Relaxed structures from a DFT study of Ta at the Σ7 (21-30)[0001] symmetric tilt grain boundary in hcp Ru

They can include metastable forms and reference structures, such as a clean host or a free molecule. Learned potentials proposed many of the starting structures, and made any amorphous part.

A periodic cell (Ru107Ta), relaxed in r2SCAN with the first 16 atoms held:
108
Lattice="4.2623 7.1544 0 -4.2623 7.1544 0 0 0 24.4834" pbc="T T T"
Ru 1.066 2.713 0.559
Ru -1.065 4.311 0.594
Ru 1.066 9.867 0.559
Ru -1.065 11.465 0.594
Ru -3.196 7.284 0.99
Ru 1.066 7.285 0.99
Ru -1.065 8.839 1.774
Ru 3.197 8.84 1.774
Ru 1.066 2.329 22.514
Ru 1.066 9.484 22.514
Ru -1.065 6.449 23.426
Ru 3.197 6.448 23.426
Ru 1.066 4.989 23.677
Ru 1.066 12.144 23.677
Ru -1.065 8.812 23.876
Ru 3.197 8.812 23.876
Ru 1.066 4.816 2.065
Ru 1.066 11.971 2.065
Ru -1.066 6.303 2.335
Ru 3.197 6.303 2.336
Ru 1.066 2.24 3.125
Ru 1.066 9.394 3.126
Ru -1.066 3.788 3.299
Ru -1.066 10.943 3.298
Ru -3.196 6.852 3.827
Ru 1.066 6.852 3.827
Ru -1.065 8.37 4.284
Ru 3.197 8.368 4.284
Ru 1.066 4.301 4.77
Ru 1.065 11.455 4.77
Ru -1.065 5.843 5.027
Ru 3.197 5.842 5.029
Ru -3.197 8.891 5.732
Ru 1.066 8.89 5.732
Ru -1.065 3.27 5.977
Ru -1.065 10.423 5.982
Ru -3.198 6.356 6.511
Ru 1.066 6.356 6.511
Ru -1.065 7.882 6.915
Ru 3.197 7.881 6.911
Ru 1.065 3.8 7.437
Ru 1.065 10.954 7.437
Ru -1.065 5.334 7.664
Ru -1.066 12.486 7.668
Ru -3.199 8.41 8.392
Ru 1.067 8.411 8.392
Ru -1.066 2.783 8.671
Ru -1.065 9.939 8.665
Ru -3.201 5.855 9.102
Ru 1.071 5.855 9.102
Ru -1.066 7.361 9.53
Ru 3.196 7.368 9.54
Ru 1.079 3.283 10.143
Ru 1.052 10.437 10.143
Ru -1.066 4.839 10.257
Ru -1.066 12.003 10.285
Ru -3.182 7.884 11.138
Ru 1.051 7.885 11.138
Ru -1.065 2.224 11.375
Ru -1.066 9.352 11.423
Ru -3.185 5.502 11.633
Ru 1.052 5.503 11.633
Ru 1.061 2.843 12.834
Ru -1.066 4.451 12.796
Ru 1.071 9.997 12.834
Ru -1.066 11.61 12.816
Ta 3.197 7.128 12.968
Ru -1.066 7.024 13.238
Ru -3.168 5.468 14.019
Ru 1.038 5.468 14.019
Ru -1.066 2.334 14.319
Ru -1.065 9.495 14.312
Ru -3.19 7.993 14.59
Ru 1.057 7.992 14.59
Ru -1.065 4.916 15.389
Ru -1.065 12.08 15.376
Ru 1.071 3.367 15.55
Ru 1.06 10.522 15.551
Ru 3.197 7.448 16.127
Ru -1.065 7.452 16.091
Ru -3.198 5.948 16.533
Ru 1.067 5.948 16.533
Ru -1.066 2.858 17.018
Ru -1.065 10.021 17.022
Ru -3.195 8.477 17.283
Ru 1.065 8.477 17.283
Ru -1.065 5.434 17.987
Ru 3.197 5.429 17.989
Ru 1.065 3.895 18.236
Ru 1.067 11.049 18.236
Ru -1.066 7.966 18.765
Ru 3.197 7.967 18.761
Ru -3.195 6.444 19.171
Ru 1.064 6.444 19.171
Ru -1.065 3.368 19.694
Ru -1.066 10.52 19.692
Ru 1.065 1.836 19.916
Ru 1.066 8.991 19.916
Ru -1.065 5.914 20.648
Ru 3.197 5.913 20.649
Ru 1.066 4.385 20.92
Ru 1.065 11.54 20.921
Ru 3.197 8.473 21.35
Ru -1.065 8.475 21.351
Ru -3.196 6.958 21.799
Ru 1.065 6.959 21.799
Ru -1.065 3.901 22.402
Ru -1.065 11.056 22.403

A periodic cell (Ru107Ta), relaxed in r2SCAN with the first 16 atoms held:
108
Lattice="4.2623 7.1544 0 -4.2623 7.1544 0 0 0 24.4834" pbc="T T T"
Ru 1.066 2.713 0.559
Ru -1.065 4.311 0.594
Ru 1.066 9.867 0.559
Ru -1.065 11.465 0.594
Ru -3.196 7.284 0.99
Ru 1.066 7.285 0.99
Ru -1.065 8.839 1.774
Ru 3.197 8.84 1.774
Ru 1.066 2.329 22.514
Ru 1.066 9.484 22.514
Ru -1.065 6.449 23.426
Ru 3.197 6.448 23.426
Ru 1.066 4.989 23.677
Ru 1.066 12.144 23.677
Ru -1.065 8.812 23.876
Ru 3.197 8.812 23.876
Ru 1.066 4.81 2.07
Ru 1.066 11.965 2.068
Ru -1.065 6.297 2.339
Ru 3.196 6.297 2.339
Ru 1.066 2.226 3.131
Ru 1.066 9.381 3.127
Ru -1.066 3.776 3.301
Ru -1.065 10.93 3.3
Ru -3.196 6.837 3.828
Ru 1.066 6.837 3.834
Ru -1.063 8.352 4.285
Ru 3.195 8.352 4.285
Ru 1.066 4.283 4.771
Ru 1.066 11.434 4.773
Ru -1.065 5.823 5.033
Ru 3.198 5.823 5.033
Ru -3.196 8.866 5.732
Ru 1.066 8.867 5.739
Ru -1.064 3.246 5.985
Ru -1.066 10.401 5.985
Ru -3.197 6.331 6.52
Ru 1.065 6.331 6.517
Ru -1.066 7.846 6.921
Ru 3.197 7.846 6.92
Ru 1.066 3.775 7.444
Ru 1.065 10.927 7.443
Ru -1.067 5.305 7.67
Ru -1.063 12.46 7.671
Ru -3.197 8.376 8.392
Ru 1.066 8.379 8.395
Ru -1.062 2.738 8.671
Ru -1.069 9.892 8.671
Ru -3.196 5.823 9.11
Ru 1.066 5.809 9.103
Ru -1.055 7.34 9.581
Ru 3.185 7.34 9.58
Ru 1.066 3.25 10.139
Ru 1.066 10.375 10.127
Ru -1.062 4.784 10.262
Ru -1.069 11.938 10.261
Ru 1.066 7.916 11.22
Ta -3.196 7.887 11.255
Ru -1.087 2.229 11.453
Ru -1.044 9.383 11.453
Ru -3.197 5.421 11.617
Ru 1.066 5.514 11.62
Ru -1.063 4.493 12.819
Ru -1.068 11.648 12.819
Ru 1.066 2.962 12.883
Ru 1.066 10.038 12.86
Ru -1.043 7.066 13.197
Ru 3.173 7.066 13.196
Ru -3.197 5.533 14.011
Ru 1.066 5.505 14.02
Ru -1.061 2.383 14.316
Ru -1.069 9.538 14.316
Ru -3.197 8.053 14.55
Ru 1.065 8.051 14.583
Ru -1.069 4.953 15.381
Ru -1.062 12.108 15.381
Ru 1.065 10.569 15.548
Ru 1.066 3.406 15.562
Ru -1.068 7.494 16.068
Ru 3.201 7.494 16.069
Ru -3.196 5.975 16.537
Ru 1.066 5.977 16.532
Ru -1.066 2.891 17.022
Ru -1.064 10.045 17.022
Ru -3.196 8.504 17.28
Ru 1.066 8.501 17.274
Ru -1.064 5.455 17.988
Ru 3.196 5.455 17.988
Ru 1.066 3.922 18.236
Ru 1.066 11.076 18.234
Ru -1.065 7.986 18.756
Ru 3.196 7.986 18.757
Ru -3.196 6.461 19.17
Ru 1.066 6.463 19.17
Ru -1.066 3.385 19.689
Ru -1.065 10.539 19.689
Ru 1.066 1.852 19.909
Ru 1.066 9.008 19.911
Ru -1.065 5.925 20.647
Ru 3.197 5.925 20.646
Ru 1.066 4.396 20.922
Ru 1.066 11.552 20.922
Ru -1.065 8.487 21.346
Ru 3.198 8.486 21.345
Ru -3.196 6.967 21.798
Ru 1.066 6.968 21.798
Ru -1.065 3.906 22.403
Ru -1.065 11.06 22.403

A periodic cell (Ru107Ta), relaxed in r2SCAN with the first 16 atoms held:
108
Lattice="4.2623 7.1544 0 -4.2623 7.1544 0 0 0 24.4834" pbc="T T T"
Ru 1.066 2.713 0.559
Ru -1.065 4.311 0.594
Ru 1.066 9.867 0.559
Ru -1.065 11.465 0.594
Ru -3.196 7.284 0.99
Ru 1.066 7.285 0.99
Ru -1.065 8.839 1.774
Ru 3.197 8.84 1.774
Ru 1.066 2.329 22.514
Ru 1.066 9.484 22.514
Ru -1.065 6.449 23.426
Ru 3.197 6.448 23.426
Ru 1.066 4.989 23.677
Ru 1.066 12.144 23.677
Ru -1.065 8.812 23.876
Ru 3.197 8.812 23.876
Ru 1.065 4.809 2.067
Ru 1.067 11.963 2.067
Ru -1.066 6.295 2.335
Ru 3.197 6.295 2.336
Ru 1.066 2.223 3.125
Ru 1.065 9.377 3.125
Ru -1.065 3.771 3.298
Ru -1.066 10.929 3.295
Ru -3.197 6.832 3.831
Ru 1.067 6.832 3.831
Ru -1.065 8.349 4.284
Ru 3.197 8.347 4.284
Ru 1.066 4.271 4.775
Ru 1.065 11.425 4.775
Ru -1.065 5.815 5.035
Ru 3.197 5.819 5.036
Ru -3.197 8.853 5.739
Ru 1.066 8.853 5.739
Ru -1.065 3.236 5.991
Ru -1.065 10.385 5.994
Ru -3.19 6.323 6.52
Ru 1.059 6.322 6.52
Ru -1.066 7.824 6.889
Ru 3.197 7.82 6.91
Ru 1.063 3.761 7.444
Ru 1.067 10.915 7.443
Ru -1.065 12.447 7.643
Ru -1.066 5.292 7.664
Ru -3.205 8.363 8.395
Ru 1.074 8.363 8.395
Ru -1.066 2.729 8.674
Ru -1.065 9.898 8.681
Ru -3.236 5.789 9.1
Ru 1.106 5.79 9.1
Ru 3.196 7.334 9.574
Ta -1.066 7.348 9.74
Ru 1.084 3.213 10.159
Ru -1.065 4.727 10.248
Ru 1.048 10.367 10.159
Ru -1.066 11.956 10.291
Ru -3.257 7.897 11.275
Ru 1.126 7.897 11.275
Ru -1.066 2.246 11.433
Ru -1.066 9.364 11.504
Ru -3.151 5.505 11.613
Ru 1.019 5.505 11.613
Ru -1.066 4.496 12.823
Ru -1.066 11.657 12.799
Ru 1.06 2.91 12.854
Ru 1.072 10.065 12.854
Ru -1.066 7.072 13.21
Ru 3.196 7.064 13.275
Ru -3.204 5.514 14.013
Ru 1.073 5.514 14.013
Ru -1.065 2.393 14.326
Ru -1.065 9.543 14.316
Ru -3.198 8.052 14.579
Ru 1.066 8.052 14.579
Ru -1.066 4.959 15.38
Ru -1.066 12.117 15.374
Ru 1.067 3.417 15.552
Ru 1.064 10.571 15.553
Ru -1.065 7.501 16.074
Ru 3.197 7.504 16.079
Ru -3.194 5.982 16.532
Ru 1.064 5.982 16.532
Ru -1.065 2.896 17.022
Ru -1.065 10.051 17.023
Ru -3.195 8.508 17.279
Ru 1.065 8.508 17.279
Ru -1.066 5.458 17.989
Ru 3.197 5.459 17.985
Ru 1.066 3.925 18.235
Ru 1.065 11.079 18.235
Ru -1.066 7.99 18.757
Ru 3.196 7.991 18.76
Ru -3.197 6.465 19.171
Ru 1.066 6.465 19.171
Ru -1.066 3.388 19.69
Ru -1.066 10.543 19.689
Ru 1.066 1.857 19.912
Ru 1.066 9.011 19.913
Ru -1.065 5.927 20.646
Ru 3.197 5.927 20.646
Ru 1.066 4.399 20.922
Ru 1.066 11.553 20.922
Ru -1.065 8.488 21.347
Ru 3.197 8.488 21.348
Ru -3.197 6.968 21.799
Ru 1.065 6.969 21.799
Ru -1.065 3.906 22.403
Ru -1.065 11.06 22.403

A periodic cell (Ru107Ta), relaxed in r2SCAN with the first 16 atoms held:
108
Lattice="4.2623 7.1544 0 -4.2623 7.1544 0 0 0 24.4834" pbc="T T T"
Ru 1.066 2.713 0.559
Ru -1.065 4.311 0.594
Ru 1.066 9.867 0.559
Ru -1.065 11.465 0.594
Ru -3.196 7.284 0.99
Ru 1.066 7.285 0.99
Ru -1.065 8.839 1.774
Ru 3.197 8.84 1.774
Ru 1.066 2.329 22.514
Ru 1.066 9.484 22.514
Ru -1.065 6.449 23.426
Ru 3.197 6.448 23.426
Ru 1.066 4.989 23.677
Ru 1.066 12.144 23.677
Ru -1.065 8.812 23.876
Ru 3.197 8.812 23.876
Ru 1.066 4.817 2.067
Ru 1.066 11.971 2.067
Ru -1.065 6.303 2.336
Ru 3.197 6.303 2.336
Ru 1.066 2.242 3.125
Ru 1.066 9.396 3.126
Ru -1.065 3.789 3.298
Ru -1.065 10.943 3.298
Ru -3.196 6.853 3.828
Ru 1.067 6.853 3.828
Ru -1.065 8.372 4.286
Ru 3.198 8.372 4.286
Ru 1.067 4.302 4.771
Ru 1.066 11.457 4.77
Ru -1.064 5.844 5.03
Ru 3.198 5.844 5.03
Ru -3.196 8.89 5.739
Ru 1.066 8.891 5.737
Ru -1.065 3.27 5.984
Ru -1.064 10.424 5.984
Ru -3.196 6.357 6.511
Ru 1.066 6.358 6.512
Ru -1.064 7.881 6.92
Ru 3.197 7.881 6.92
Ru 1.066 3.807 7.437
Ru 1.066 10.96 7.436
Ru -1.064 5.335 7.666
Ru -1.065 12.49 7.665
Ru -3.196 8.416 8.389
Ru 1.067 8.414 8.396
Ru -1.065 2.788 8.667
Ru -1.064 9.942 8.667
Ru -3.195 5.855 9.096
Ru 1.067 5.858 9.103
Ru -1.068 7.373 9.556
Ru 3.201 7.373 9.556
Ru 1.067 3.281 10.137
Ru 1.067 10.442 10.147
Ru -1.067 4.844 10.266
Ru -1.063 11.999 10.266
Ru -3.195 7.901 11.189
Ru 1.067 7.907 11.159
Ru -1.06 2.212 11.419
Ru -1.069 9.367 11.419
Ru -3.196 5.533 11.629
Ru 1.066 5.516 11.631
Ru 1.067 2.937 12.799
Ru -1.073 4.476 12.799
Ru 1.067 10.025 12.806
Ru -1.056 11.63 12.799
Ru -0.979 7.047 13.141
Ru 3.112 7.047 13.14
Ru -3.196 5.433 14.021
Ru 1.067 5.473 14.022
Ru -1.098 2.375 14.3
Ru -1.03 9.529 14.3
Ta -3.196 7.983 14.454
Ru 1.067 8.03 14.557
Ru -1.065 4.909 15.384
Ru -1.063 12.063 15.384
Ru 1.067 3.374 15.565
Ru 1.067 10.519 15.582
Ru -1.052 7.464 16.071
Ru 3.185 7.464 16.071
Ru -3.195 5.939 16.533
Ru 1.067 5.928 16.53
Ru -1.061 2.852 17.015
Ru -1.068 10.007 17.015
Ru -3.195 8.481 17.297
Ru 1.067 8.475 17.286
Ru -1.065 5.428 17.988
Ru 3.198 5.428 17.987
Ru 1.067 3.892 18.233
Ru 1.067 11.048 18.234
Ru -1.067 7.958 18.76
Ru 3.199 7.959 18.76
Ru -3.196 6.44 19.167
Ru 1.067 6.444 19.168
Ru -1.065 3.366 19.692
Ru -1.065 10.52 19.692
Ru 1.067 1.832 19.917
Ru 1.067 8.989 19.912
Ru -1.065 5.911 20.645
Ru 3.197 5.911 20.645
Ru 1.066 4.386 20.925
Ru 1.066 11.538 20.924
Ru -1.064 8.473 21.351
Ru 3.197 8.473 21.351
Ru -3.196 6.957 21.8
Ru 1.066 6.957 21.796
Ru -1.065 3.898 22.404
Ru -1.064 11.053 22.404

A periodic cell (Ru107Ta), relaxed in r2SCAN with the first 16 atoms held:
108
Lattice="4.2623 7.1544 0 -4.2623 7.1544 0 0 0 24.4834" pbc="T T T"
Ru 1.066 2.713 0.559
Ru -1.065 4.311 0.594
Ru 1.066 9.867 0.559
Ru -1.065 11.465 0.594
Ru -3.196 7.284 0.99
Ru 1.066 7.285 0.99
Ru -1.065 8.839 1.774
Ru 3.197 8.84 1.774
Ru 1.066 2.329 22.514
Ru 1.066 9.484 22.514
Ru -1.065 6.449 23.426
Ru 3.197 6.448 23.426
Ru 1.066 4.989 23.677
Ru 1.066 12.144 23.677
Ru -1.065 8.812 23.876
Ru 3.197 8.812 23.876
Ru 1.067 4.812 2.067
Ru 1.066 11.967 2.067
Ru -1.065 6.3 2.336
Ru 3.197 6.3 2.337
Ru 1.065 2.234 3.125
Ru 1.067 9.388 3.125
Ru -1.065 3.782 3.298
Ru -1.065 10.935 3.301
Ru -3.195 6.845 3.826
Ru 1.066 6.845 3.826
Ru -1.065 8.359 4.278
Ru 3.198 8.361 4.279
Ru 1.066 4.293 4.768
Ru 1.067 11.447 4.768
Ru -1.064 5.833 5.026
Ru 3.198 5.836 5.026
Ru -3.195 8.879 5.732
Ru 1.065 8.88 5.731
Ru -1.064 3.259 5.982
Ru -1.065 10.413 5.976
Ru -3.195 6.343 6.511
Ru 1.065 6.344 6.511
Ru -1.065 7.867 6.912
Ru 3.198 7.869 6.911
Ru 1.068 3.785 7.435
Ru 1.064 10.94 7.435
Ru -1.065 5.311 7.663
Ru -1.064 12.472 7.658
Ru -3.191 8.4 8.393
Ru 1.062 8.4 8.393
Ru -1.065 2.763 8.659
Ru -1.065 9.929 8.653
Ru -3.202 5.839 9.099
Ru 1.073 5.84 9.099
Ru -1.065 7.343 9.527
Ru 3.198 7.359 9.522
Ru 1.046 3.268 10.142
Ru 1.088 10.423 10.142
Ru -1.065 4.828 10.268
Ru -1.065 11.988 10.274
Ru -3.257 7.836 11.158
Ru 1.127 7.836 11.157
Ru -1.065 2.206 11.424
Ta -1.065 9.261 11.441
Ru -3.181 5.483 11.635
Ru 1.05 5.483 11.635
Ru -1.065 4.46 12.818
Ru -1.065 11.629 12.797
Ru 1.041 2.866 12.862
Ru 1.092 10.02 12.862
Ru -1.065 7.032 13.227
Ru 3.197 7.042 13.261
Ru -3.203 5.474 14.024
Ru 1.074 5.474 14.024
Ru -1.065 2.345 14.341
Ru -1.065 9.514 14.343
Ru -3.195 8.021 14.597
Ru 1.064 8.021 14.597
Ru -1.065 4.917 15.388
Ru -1.065 12.077 15.388
Ru 1.068 3.382 15.562
Ru 1.063 10.536 15.562
Ru -1.065 7.463 16.082
Ru 3.198 7.47 16.086
Ru -3.194 5.952 16.537
Ru 1.065 5.952 16.537
Ru -1.065 2.867 17.027
Ru -1.065 10.022 17.031
Ru -3.194 8.479 17.285
Ru 1.064 8.479 17.285
Ru -1.065 5.435 17.994
Ru 3.197 5.438 17.992
Ru 1.067 3.903 18.243
Ru 1.066 11.057 18.243
Ru -1.065 7.968 18.769
Ru 3.197 7.968 18.768
Ru -3.196 6.448 19.173
Ru 1.065 6.448 19.173
Ru -1.065 3.37 19.696
Ru -1.065 10.524 19.693
Ru 1.066 1.84 19.917
Ru 1.067 8.995 19.918
Ru -1.065 5.916 20.647
Ru 3.197 5.915 20.647
Ru 1.066 4.387 20.922
Ru 1.066 11.541 20.922
Ru -1.065 8.476 21.35
Ru 3.198 8.475 21.351
Ru -3.197 6.96 21.8
Ru 1.066 6.96 21.8
Ru -1.065 3.904 22.406
Ru -1.065 11.058 22.406

A periodic cell (Ru107Ta), relaxed in r2SCAN with the first 16 atoms held:
108
Lattice="4.2623 7.1544 0 -4.2623 7.1544 0 0 0 24.4834" pbc="T T T"
Ru 1.066 2.713 0.559
Ru -1.065 4.311 0.594
Ru 1.066 9.867 0.559
Ru -1.065 11.465 0.594
Ru -3.196 7.284 0.99
Ru 1.066 7.285 0.99
Ru -1.065 8.839 1.774
Ru 3.197 8.84 1.774
Ru 1.066 2.329 22.514
Ru 1.066 9.484 22.514
Ru -1.065 6.449 23.426
Ru 3.197 6.448 23.426
Ru 1.066 4.989 23.677
Ru 1.066 12.144 23.677
Ru -1.065 8.812 23.876
Ru 3.197 8.812 23.876
Ru 1.066 4.815 2.067
Ru 1.066 11.972 2.064
Ru -1.066 6.303 2.335
Ru 3.198 6.303 2.336
Ru 1.066 2.241 3.123
Ru 1.066 9.395 3.125
Ru -1.066 3.79 3.294
Ru -1.064 10.945 3.294
Ru -3.196 6.853 3.825
Ru 1.066 6.856 3.824
Ru -1.065 8.373 4.285
Ru 3.198 8.373 4.285
Ru 1.066 4.302 4.766
Ru 1.066 11.461 4.77
Ru -1.065 5.845 5.022
Ru 3.197 5.845 5.022
Ru -3.196 8.892 5.738
Ru 1.066 8.896 5.734
Ru -1.064 3.273 5.983
Ru -1.065 10.428 5.983
Ru -3.197 6.358 6.506
Ru 1.065 6.353 6.508
Ru -1.062 7.884 6.915
Ru 3.194 7.884 6.915
Ru 1.066 3.823 7.423
Ru 1.066 10.973 7.429
Ru -1.065 5.331 7.674
Ru -1.064 12.486 7.674
Ru -3.196 8.399 8.382
Ru 1.066 8.409 8.392
Ru -1.095 2.79 8.651
Ru -1.034 9.944 8.65
Ru -3.196 5.862 9.101
Ru 1.066 5.882 9.088
Ru 3.201 7.383 9.55
Ru -1.07 7.382 9.55
Ta 1.067 3.246 10.189
Ru 1.066 10.422 10.161
Ru -1.08 4.863 10.28
Ru -1.051 12.018 10.28
Ru 1.066 7.856 11.149
Ru -3.197 7.827 11.201
Ru -1.079 2.144 11.463
Ru -1.052 9.298 11.464
Ru -3.196 5.478 11.651
Ru 1.066 5.52 11.654
Ru -1.058 4.43 12.8
Ru -1.072 11.585 12.8
Ru 1.066 2.842 12.895
Ru 1.066 10.009 12.856
Ru -1.06 7.007 13.251
Ru 3.192 7.007 13.252
Ru -3.196 5.447 14.027
Ru 1.066 5.442 14.031
Ru -1.069 2.33 14.322
Ru -1.06 9.484 14.321
Ru -3.197 7.987 14.594
Ru 1.066 7.999 14.59
Ru -1.067 4.907 15.38
Ru -1.063 12.061 15.379
Ru 1.066 3.355 15.563
Ru 1.066 10.513 15.559
Ru -1.063 7.454 16.081
Ru 3.196 7.454 16.081
Ru -3.196 5.94 16.535
Ru 1.067 5.939 16.536
Ru -1.065 2.853 17.032
Ru -1.064 10.007 17.032
Ru -3.196 8.465 17.286
Ru 1.067 8.465 17.286
Ru -1.065 5.425 17.988
Ru 3.198 5.425 17.988
Ru 1.066 3.891 18.238
Ru 1.066 11.046 18.239
Ru -1.066 7.957 18.767
Ru 3.197 7.957 18.767
Ru -3.196 6.436 19.172
Ru 1.066 6.437 19.172
Ru -1.065 3.362 19.692
Ru -1.066 10.516 19.692
Ru 1.066 1.83 19.917
Ru 1.066 8.985 19.916
Ru -1.065 5.909 20.647
Ru 3.197 5.909 20.647
Ru 1.066 4.383 20.922
Ru 1.066 11.536 20.921
Ru -1.065 8.47 21.352
Ru 3.198 8.47 21.352
Ru -3.196 6.956 21.798
Ru 1.066 6.956 21.799
Ru -1.065 3.9 22.405
Ru -1.064 11.054 22.406

A periodic cell (Ru107Ta), relaxed in r2SCAN with the first 16 atoms held:
108
Lattice="4.2623 7.1544 0 -4.2623 7.1544 0 0 0 24.4834" pbc="T T T"
Ru 1.066 2.713 0.559
Ru -1.065 4.311 0.594
Ru 1.066 9.867 0.559
Ru -1.065 11.465 0.594
Ru -3.196 7.284 0.99
Ru 1.066 7.285 0.99
Ru -1.065 8.839 1.774
Ru 3.197 8.84 1.774
Ru 1.066 2.329 22.514
Ru 1.066 9.484 22.514
Ru -1.065 6.449 23.426
Ru 3.197 6.448 23.426
Ru 1.066 4.989 23.677
Ru 1.066 12.144 23.677
Ru -1.065 8.812 23.876
Ru 3.197 8.812 23.876
Ru 1.066 4.813 2.066
Ru 1.066 11.967 2.067
Ru -1.066 6.299 2.335
Ru 3.198 6.299 2.335
Ru 1.066 2.232 3.127
Ru 1.066 9.387 3.128
Ru -1.065 3.782 3.299
Ru -1.065 10.937 3.299
Ru -3.196 6.842 3.828
Ru 1.067 6.844 3.822
Ru -1.064 8.358 4.284
Ru 3.197 8.358 4.283
Ru 1.066 4.288 4.773
Ru 1.067 11.443 4.772
Ru -1.063 5.832 5.03
Ru 3.196 5.832 5.03
Ru -3.196 8.873 5.733
Ru 1.066 8.871 5.736
Ru -1.066 3.251 5.982
Ru -1.064 10.406 5.982
Ru -3.196 6.341 6.509
Ru 1.066 6.34 6.517
Ru -1.065 7.862 6.921
Ru 3.198 7.862 6.921
Ru 1.066 3.781 7.434
Ru 1.066 10.937 7.442
Ru -1.067 5.314 7.659
Ru -1.063 12.468 7.659
Ru -3.196 8.391 8.398
Ru 1.066 8.389 8.402
Ru -1.064 2.763 8.671
Ru -1.065 9.917 8.671
Ru -3.195 5.833 9.09
Ru 1.067 5.822 9.086
Ru -1.059 7.345 9.553
Ru 3.191 7.345 9.553
Ru 1.067 3.252 10.15
Ru 1.067 10.399 10.153
Ru -1.073 4.815 10.262
Ru -1.057 11.97 10.263
Ru -3.196 7.902 11.168
Ru 1.066 7.875 11.196
Ru -1.062 2.182 11.43
Ru -1.068 9.336 11.43
Ru -3.196 5.538 11.611
Ru 1.066 5.486 11.587
Ru 1.067 2.893 12.838
Ru -1.14 4.463 12.784
Ru 1.067 10.004 12.834
Ru -0.989 11.617 12.784
Ru -1.135 7.088 13.189
Ru 3.267 7.088 13.189
Ru -3.196 5.503 14.009
Ta 1.066 5.588 14.012
Ru -1.056 2.385 14.317
Ru -1.072 9.539 14.317
Ru -3.196 8.05 14.586
Ru 1.066 8.081 14.59
Ru -1.09 4.921 15.38
Ru -1.04 12.075 15.38
Ru 1.067 3.353 15.559
Ru 1.066 10.542 15.553
Ru -1.063 7.473 16.069
Ru 3.196 7.474 16.07
Ru -3.196 5.968 16.534
Ru 1.067 5.972 16.557
Ru -1.066 2.876 17.025
Ru -1.063 10.03 17.025
Ru -3.196 8.49 17.283
Ru 1.066 8.488 17.278
Ru -1.067 5.444 17.988
Ru 3.199 5.444 17.989
Ru 1.067 3.908 18.231
Ru 1.067 11.069 18.236
Ru -1.064 7.974 18.763
Ru 3.195 7.975 18.763
Ru -3.196 6.459 19.169
Ru 1.066 6.451 19.175
Ru -1.065 3.377 19.69
Ru -1.065 10.531 19.689
Ru 1.067 1.843 19.917
Ru 1.066 9.003 19.915
Ru -1.067 5.918 20.648
Ru 3.199 5.918 20.648
Ru 1.066 4.39 20.924
Ru 1.066 11.543 20.921
Ru -1.065 8.478 21.349
Ru 3.198 8.479 21.349
Ru -3.197 6.964 21.797
Ru 1.066 6.961 21.796
Ru -1.065 3.903 22.405
Ru -1.064 11.057 22.405

A slab (Ru107Ta, net moment 5.2 μB), relaxed in r2SCAN with the first 16 atoms held:
108
Lattice="4.2623 7.1544 0 -4.2623 7.1544 0 0 0 36.46" pbc="T T F"
Ru 1.067 2.347 16.278
Ru 1.067 9.502 16.278
Ru -1.064 6.462 17.182
Ru 3.198 6.462 17.182
Ru 1.067 4.999 17.436
Ru 1.067 12.153 17.436
Ru -1.064 8.826 17.639
Ru 3.198 8.826 17.639
Ru 1.067 2.718 18.807
Ru -1.064 4.32 18.838
Ru 1.067 9.873 18.807
Ru -1.064 11.473 18.838
Ru -3.195 7.293 19.244
Ru 1.067 7.293 19.244
Ru -1.064 8.841 20.022
Ru 3.198 8.842 20.022
Ru -1.103 4.379 6.451
Ru -1.025 11.534 6.451
Ru 1.067 2.925 6.737
Ru 1.067 10 6.755
Ru -1.127 6.977 7.289
Ru 3.261 6.977 7.289
Ta 1.067 5.45 7.521
Ru -3.195 5.442 7.577
Ru -1.063 2.346 8.15
Ru -1.065 9.501 8.15
Ru -3.195 8.018 8.446
Ru 1.067 8.014 8.428
Ru -1.07 4.938 9.013
Ru -1.059 12.092 9.013
Ru 1.067 3.385 9.318
Ru 1.067 10.553 9.3
Ru -1.063 7.467 9.887
Ru 3.196 7.466 9.887
Ru -3.195 5.949 10.224
Ru 1.067 5.96 10.237
Ru -1.064 2.877 10.802
Ru -1.065 10.032 10.802
Ru -3.195 8.489 11.074
Ru 1.067 8.495 11.069
Ru -1.06 5.436 11.719
Ru 3.194 5.436 11.719
Ru 1.067 3.908 11.987
Ru 1.067 11.069 11.987
Ru -1.063 7.977 12.541
Ru 3.197 7.977 12.541
Ru -3.195 6.459 12.902
Ru 1.067 6.455 12.915
Ru -1.065 3.388 13.449
Ru -1.063 10.542 13.449
Ru 1.067 1.851 13.686
Ru 1.067 9.01 13.684
Ru -1.066 5.927 14.39
Ru 3.2 5.927 14.39
Ru 1.067 4.403 14.688
Ru 1.067 11.555 14.685
Ru -1.065 8.487 15.117
Ru 3.199 8.487 15.117
Ru 1.067 6.969 15.547
Ru -3.195 6.971 15.55
Ru -1.065 3.915 16.169
Ru -1.064 11.069 16.168
Ru 1.067 4.814 20.317
Ru 1.067 11.969 20.317
Ru -1.065 6.302 20.596
Ru 3.198 6.302 20.596
Ru 1.067 2.236 21.374
Ru 1.067 9.39 21.374
Ru -1.064 3.785 21.547
Ru -1.064 10.939 21.547
Ru -3.195 6.845 22.092
Ru 1.067 6.845 22.092
Ru -1.064 8.363 22.531
Ru 3.198 8.363 22.531
Ru 1.067 4.296 23.026
Ru 1.067 11.45 23.026
Ru -1.064 5.835 23.305
Ru 3.198 5.835 23.305
Ru -3.195 8.877 23.977
Ru 1.067 8.877 23.977
Ru -1.064 3.266 24.227
Ru -1.064 10.42 24.227
Ru -3.195 6.339 24.78
Ru 1.067 6.339 24.78
Ru -1.064 7.86 25.15
Ru 3.198 7.86 25.15
Ru 1.067 3.784 25.695
Ru 1.067 10.938 25.695
Ru -1.064 5.309 25.962
Ru -1.064 12.464 25.962
Ru -3.195 8.41 26.614
Ru 1.067 8.41 26.614
Ru -1.064 2.785 26.909
Ru -1.064 9.94 26.909
Ru -3.195 5.826 27.438
Ru 1.067 5.826 27.438
Ru -1.064 7.34 27.794
Ru 3.198 7.34 27.794
Ru 1.067 3.287 28.351
Ru 1.067 10.441 28.351
Ru -1.064 4.813 28.643
Ru -1.064 11.968 28.643
Ru -3.196 7.731 29.194
Ru 1.067 7.731 29.194
Ru -1.064 2.22 29.443
Ru -1.064 9.374 29.443
Ru -3.195 5.501 29.959
Ru 1.067 5.501 29.959
